Relaxed structures from a DFT study of an O vacancy in a stack of monoclinic HfO2(010) between TiN(001) electrodes

They can include metastable forms and reference structures, such as a clean host or a free molecule. Learned potentials proposed many of the starting structures, and made any amorphous part.

A periodic cell (Hf56N60O111Ti60), relaxed in r2SCAN:
287
Lattice="10.59 0 0 3.6134 10.0883 0 0.1023 0.1834 29.9502" pbc="T T T"
Ti 3.318 1.37 0.044
N 10.086 4.463 0.014
Ti 8.05 4.883 0.049
N 5.983 5.289 0.042
Ti 3.918 5.793 0.019
N 12.443 6.142 0.042
Ti 10.419 6.563 0.009
Ti 6.303 7.394 0.045
Ti 8.678 9.079 0.027
N 6.603 9.463 0.036
N 9.44 0.231 0.083
Ti 7.399 0.647 0.065
N 5.333 1.073 0.084
Ti 9.724 2.348 0.09
Ti 5.729 3.163 0.074
Ti 1.502 4.1 0.083
N 10.735 8.65 0.082
Ti 4.501 9.823 0.086
Ti 12.722 8.234 0.184
N 3.295 1.492 2.104
Ti 1.238 1.913 2.113
N 9.773 2.354 2.138
Ti 7.723 2.778 2.148
N 5.667 3.183 2.132
Ti 3.611 3.614 2.085
N 1.552 4.018 2.131
Ti 10.093 4.465 2.134
N 8.033 4.872 2.128
Ti 5.98 5.29 2.131
N 3.924 5.702 2.119
N 10.398 6.55 2.147
Ti 8.344 6.965 2.137
N 6.299 7.374 2.127
Ti 4.253 7.786 2.114
Ti 6.613 9.468 2.147
N 4.54 9.898 2.135
Ti 9.455 0.264 2.175
N 7.405 0.665 2.157
Ti 5.345 1.068 2.174
Ti 12.448 6.107 2.161
N 12.765 8.227 2.152
Ti 10.684 8.643 2.187
N 8.651 9.061 2.15
Ti 3.297 1.502 4.234
N 1.246 1.918 4.222
Ti 9.781 2.346 4.245
Ti 5.663 3.194 4.233
N 3.614 3.596 4.235
Ti 1.56 4.025 4.237
N 4.238 7.798 4.238
Ti 4.543 9.897 4.238
N 9.466 0.244 4.261
Ti 7.416 0.664 4.285
N 5.355 1.08 4.263
N 7.724 2.767 4.26
N 10.092 4.448 4.27
Ti 8.037 4.869 4.275
N 5.982 5.277 4.265
Ti 3.932 5.692 4.26
N 12.461 6.124 4.269
Ti 10.4 6.549 4.303
N 8.351 6.961 4.279
Ti 6.293 7.37 4.27
Ti 12.77 8.228 4.271
N 10.714 8.651 4.292
Ti 8.665 9.049 4.286
N 6.603 9.479 4.26
N 3.305 1.492 6.341
Ti 1.262 1.933 6.316
N 4.553 9.903 6.34
Ti 9.486 0.254 6.356
N 7.422 0.67 6.396
Ti 5.361 1.1 6.351
N 9.784 2.347 6.355
Ti 7.709 2.778 6.365
N 5.665 3.181 6.415
Ti 3.619 3.582 6.364
N 1.567 4.024 6.358
Ti 10.098 4.448 6.419
N 8.036 4.856 6.399
Ti 5.984 5.26 6.395
N 3.929 5.691 6.356
Ti 12.466 6.125 6.386
N 10.413 6.547 6.396
Ti 8.355 6.945 6.433
N 6.295 7.364 6.371
Ti 4.246 7.786 6.358
N 12.78 8.232 6.365
Ti 10.71 8.648 6.423
N 8.665 9.068 6.383
Ti 6.609 9.466 6.387
Ti 3.292 1.515 8.41
N 1.266 1.93 8.386
Ti 9.841 2.309 8.416
Ti 1.604 4.009 8.408
Ti 3.911 5.661 8.406
Ti 10.493 6.525 8.438
Ti 6.212 7.327 8.419
N 4.247 7.794 8.448
Ti 12.864 8.264 8.412
Ti 8.656 9.157 8.408
Ti 4.541 9.921 8.4
N 9.504 0.26 8.52
Ti 7.432 0.782 8.46
N 5.367 1.077 8.482
N 7.717 2.765 8.486
N 3.586 3.57 8.501
Ti 7.987 4.749 8.471
Ti 5.621 3.124 8.623
N 10.116 4.44 8.607
N 12.512 6.162 8.604
N 8.375 6.95 8.584
N 10.714 8.672 8.573
N 6.603 9.434 8.55
N 5.941 5.259 8.702
O 3.254 1.288 10.434
O 9.992 2.32 10.496
O 4.542 9.902 10.475
O 7.728 0.603 10.556
O 1.65 4.37 10.633
O 8.143 4.877 10.582
O 6.393 7.27 10.621
O 12.726 8.343 10.575
O 5.241 3.348 10.669
O 10.475 6.606 10.701
Hf 8.364 6.846 10.742
Hf 10.703 8.867 10.721
O 8.625 8.95 10.733
Hf 6.45 9.47 10.734
Hf 10.159 4.238 10.817
Hf 2.446 6.378 11.045
Hf 9.713 0.415 11.125
Hf 5.508 5.305 11.104
Hf 3.183 3.043 11.3
O 4.293 6.788 12.091
O 1.565 2.66 12.609
O 9.661 4.229 12.816
O 3.984 4.293 12.766
O 11.022 9.03 12.82
O 6.257 9.207 12.805
O 13.903 9.241 12.837
O 9.237 1.446 12.915
O 4.104 1.727 12.878
O 6.573 4.571 12.889
O 12.323 6.159 12.935
O 8.497 6.84 12.884
Hf 4.676 8.069 13.669
Hf 10.676 2.726 13.832
Hf 5.373 3.074 13.79
Hf 9.925 7.81 13.981
Hf 8.197 5.044 14.095
Hf 3.713 0.257 14.217
Hf 2.81 5.194 14.26
Hf 12.616 9.998 14.254
O 5.521 1.208 14.835
O 4.531 6.262 14.79
O 10.699 1.046 14.978
O 9.943 6.125 14.956
O 8.571 8.841 15.12
O 1.467 3.805 15.199
O 4.177 3.747 15.342
O 6.797 3.748 15.272
O 5.927 8.863 15.293
O 9.399 3.72 15.37
O 3.29 8.687 15.368
O 11.214 8.747 15.391
O 2.798 1.236 15.648
O 7.264 6.249 15.573
O 8.127 1.148 15.695
O 12.603 6.184 15.842
Hf 5.562 5.201 16.31
Hf 6.407 0.169 16.354
Hf 10.857 5.107 16.432
Hf 4.698 10.155 16.421
Hf 2.847 2.915 16.841
Hf 8.136 2.887 16.814
Hf 7.275 7.926 16.765
Hf 12.594 7.916 16.893
O 5.557 6.908 17.431
O 1.129 1.847 17.485
O 6.398 1.848 17.486
O 10.848 6.862 17.526
O 4.28 4.305 17.837
O 8.716 9.306 17.75
O 1.638 4.271 17.943
O 6.916 4.309 17.904
O 9.571 4.266 17.884
O 3.429 9.32 17.883
O 6.094 9.323 17.936
O 11.358 9.332 17.981
O 9.041 1.833 18.323
O 3.769 1.851 18.29
O 8.191 6.882 18.284
O 2.917 6.89 18.383
Hf 5.511 2.927 18.974
Hf 10.791 2.883 18.995
Hf 4.667 7.928 19.003
Hf 9.928 7.942 18.97
Hf 2.936 5.14 19.437
Hf 8.21 5.132 19.411
Hf 7.372 10.198 19.398
Hf 12.643 10.194 19.433
O 5.51 1.169 20.071
O 10.787 1.153 20.065
O 4.693 6.18 20.059
O 9.942 6.207 20.086
O 1.507 3.759 20.442
O 6.809 3.752 20.436
O 5.936 8.818 20.438
O 9.441 3.745 20.54
O 3.295 8.804 20.533
O 8.581 8.824 20.511
O 11.222 8.799 20.483
O 4.165 3.76 20.55
O 2.866 1.155 20.884
O 7.294 6.204 20.878
O 12.637 6.198 20.938
O 8.15 1.153 20.952
Hf 6.406 0.137 21.589
Hf 1.106 0.152 21.567
Hf 5.605 5.143 21.585
Hf 10.877 5.15 21.553
Hf 2.888 2.851 22.034
Hf 7.299 7.921 21.978
Hf 12.611 7.944 22.012
Hf 8.221 2.86 22.098
O 1.15 1.867 22.667
O 10.914 6.841 22.725
O 5.56 6.892 22.676
O 6.452 1.807 22.803
O 9.606 4.349 23.016
O 3.435 9.401 23.031
O 1.742 4.263 23.086
O 4.315 4.287 23.093
O 6.94 4.258 23.085
O 6.114 9.346 23.057
O 8.719 9.348 23.068
O 11.393 9.314 23.107
O 8.236 6.871 23.424
O 9.266 1.837 23.533
O 3.734 1.837 23.59
O 2.937 6.971 23.581
Hf 10.884 3.052 24.206
Hf 9.933 7.914 24.156
Hf 4.698 8.113 24.15
Hf 5.462 2.91 24.265
Hf 3.003 5.216 24.538
Hf 8.175 5.156 24.588
Hf 7.343 10.077 24.617
Hf 12.609 10.108 24.642
O 5.203 1.252 25.515
O 11.867 4.806 25.457
O 4.732 6.563 25.517
O 0.93 1.86 25.639
O 9.38 3.782 25.621
O 6.804 3.917 25.595
O 9.623 6.356 25.569
O 8.558 8.727 25.591
O 11.145 8.888 25.56
O 5.866 9.063 25.601
O 4.141 3.965 25.717
O 3.303 8.88 25.679
O 7.981 1.352 25.765
Hf 10.006 10.158 26.628
Hf 6.045 5.433 26.913
Hf 10.538 4.858 27.046
Hf 7.926 2.862 27.222
Hf 8.509 7.268 27.235
Hf 4.58 8.13 27.214
Hf 1.181 1.825 27.634
O 8.141 5.064 27.731
O 3.205 1.817 27.807
Hf 3.735 3.746 27.785
O 6.451 7.362 27.752
O 9.892 2.801 27.888
O 5.855 3.516 27.893
O 1.657 4.037 27.886
O 4.144 5.928 27.855
O 10.396 6.642 27.934
O 4.524 9.983 27.942
O 8.928 9.15 27.991
O 7.348 1.078 28.063
N 4.306 7.989 29.782
N 1.31 2.06 29.902
N 7.83 2.97 29.916
N 3.712 3.785 29.902
N 8.443 7.149 29.895
